Relaxed surfaces of BaVPO6 (P21/c)

Miller indices refer to the conventional cell with roughly a = 5.6 Å, b = 10.1 Å, c = 8.7 Å, beta = 90.9°. A slab's termination, or an adsorbate's site, needn't be the most stable one. Unless it was free, the lattice is the bulk crystal's, which may come from another functional.

A (010) slab (8 Ba, 48 O, 8 P and 8 V atoms), relaxed in r2SCAN:
72
Lattice="5.7028 0 0 -0.1658 8.6898 0 0 0 35.3255" pbc="T T F"
O 3.147 1.065 8.19
O 1.054 5.877 8.17
O 1.735 3.19 8.415
Ba 4.803 7.871 8.436
P 2.114 1.786 9.007
V 1.893 4.901 9.192
O 0.855 0.967 9.274
O 3.73 4.273 9.562
O 2.84 6.622 9.956
O 2.68 2.074 10.479
O 1.188 4.682 10.641
V 3.658 3.552 11.098
O 4.889 7.416 11.07
P 3.554 6.724 11.326
O 5.109 2.956 11.434
O 3.761 5.298 11.948
Ba 0.815 0.73 12.046
O 2.68 7.471 12.367
O 2.721 3.072 12.92
Ba 0.729 5.152 13.217
O 4.055 1.05 13.485
O 4.985 7.329 13.889
P 3.652 2.468 14.008
O 4.869 3.314 14.295
V 3.563 7.989 14.285
O 1.745 0.185 14.479
O 2.614 6.419 14.967
O 2.86 2.352 15.349
O 3.726 8.586 15.843
V 1.915 0.771 16.038
O 0.598 5.47 16.007
P 1.825 6.294 16.315
O 0.496 1.429 16.458
O 1.435 7.717 16.844
Ba 4.753 3.64 17.064
O 2.745 5.672 17.393
O 2.827 1.327 17.932
Ba 4.67 7.984 18.262
O 1.518 3.372 18.482
O 0.413 5.774 18.867
P 1.908 1.949 19.011
O 0.681 1.125 19.318
V 1.832 5.116 19.287
O 3.809 4.241 19.483
O 2.777 6.697 19.976
O 2.697 2.074 20.359
O 1.662 4.53 20.846
V 3.646 3.644 21.041
O 4.786 7.659 21.03
P 3.569 6.813 21.318
O 5.068 2.984 21.437
O 3.972 5.395 21.841
Ba 0.811 0.807 22.109
O 2.638 7.417 22.405
O 2.763 3.126 22.959
Ba 0.732 5.075 23.279
O 3.844 0.953 23.378
O 5.026 7.301 23.891
P 3.637 2.379 24
V 3.575 7.897 24.227
O 4.972 3.072 24.255
O 1.271 0.337 24.685
O 2.597 6.419 24.847
O 2.923 2.278 25.369
O 3.648 8.618 25.764
V 1.976 0.556 26.133
O 0.772 5.312 26.051
P 2.031 6.131 26.318
Ba 4.886 3.526 26.89
O 1.652 7.535 26.911
O 3.064 5.409 27.135
O 1.137 1.532 27.155

A (011) slab (8 Ba, 48 O, 8 P and 8 V atoms), relaxed in r2SCAN:
72
Lattice="5.7028 0 0 -0.1658 13.2674 0 0 0 29.9245" pbc="T T F"
O 3.195 10.197 8.275
O 0.945 8.887 8.555
P 2.097 9.657 9.138
Ba 4.853 12.044 9.241
O 4.817 4.329 9.384
O 0.808 0.892 9.799
O 2.879 2.345 9.768
O 1.503 10.931 9.927
Ba 0.64 6.672 10.151
O 2.691 8.671 10.253
P 2.054 1.26 10.54
V 3.725 3.876 10.505
O 2.982 0.043 10.839
O 1.938 4.349 11.198
O 3.812 10.786 11.242
O 4.034 5.767 11.306
O 5.082 8.489 11.583
V 1.854 11.506 11.705
O 4.307 3.123 11.838
V 3.632 9.202 11.797
O 0.445 12.286 11.923
O 1.715 1.854 11.975
O 1.668 9.974 12.346
O 2.734 7.449 12.63
P 3.681 6.229 12.745
V 1.974 3.565 12.762
Ba 4.841 0.868 13.104
O 0.555 3.802 13.443
O 2.793 12.041 13.409
O 2.934 5.072 13.493
O 4.913 6.521 13.574
O 3.933 9.751 13.671
O 2.841 2.533 14.334
Ba 0.706 8.551 14.312
P 3.593 11.107 14.365
O 4.85 11.842 14.77
O 0.687 1.425 15.155
P 1.944 2.16 15.56
Ba 4.831 4.716 15.612
O 2.696 10.735 15.59
O 1.604 3.516 16.254
O 0.624 6.746 16.35
O 2.603 8.195 16.431
O 2.744 1.226 16.516
O 4.982 9.466 16.481
Ba 0.696 12.4 16.82
P 1.856 7.038 17.18
V 3.563 9.703 17.162
O 2.803 5.818 17.294
O 3.869 3.293 17.578
O 3.822 11.414 17.95
O 5.092 0.981 18.002
V 1.905 4.065 18.128
O 1.23 10.145 18.086
V 3.683 1.762 18.219
O 0.455 4.778 18.341
O 1.503 7.501 18.619
O 1.725 2.481 18.683
O 3.599 8.918 18.726
O 2.555 13.224 19.085
V 1.812 9.392 19.419
P 3.483 12.007 19.384
O 2.846 4.597 19.671
Ba 4.897 6.595 19.774
O 4.034 2.336 19.998
O 4.729 12.375 20.125
O 2.658 10.922 20.156
O 0.72 8.938 20.541
Ba 0.684 1.223 20.684
P 3.44 3.611 20.786
O 4.592 4.38 21.37
O 2.342 3.071 21.649
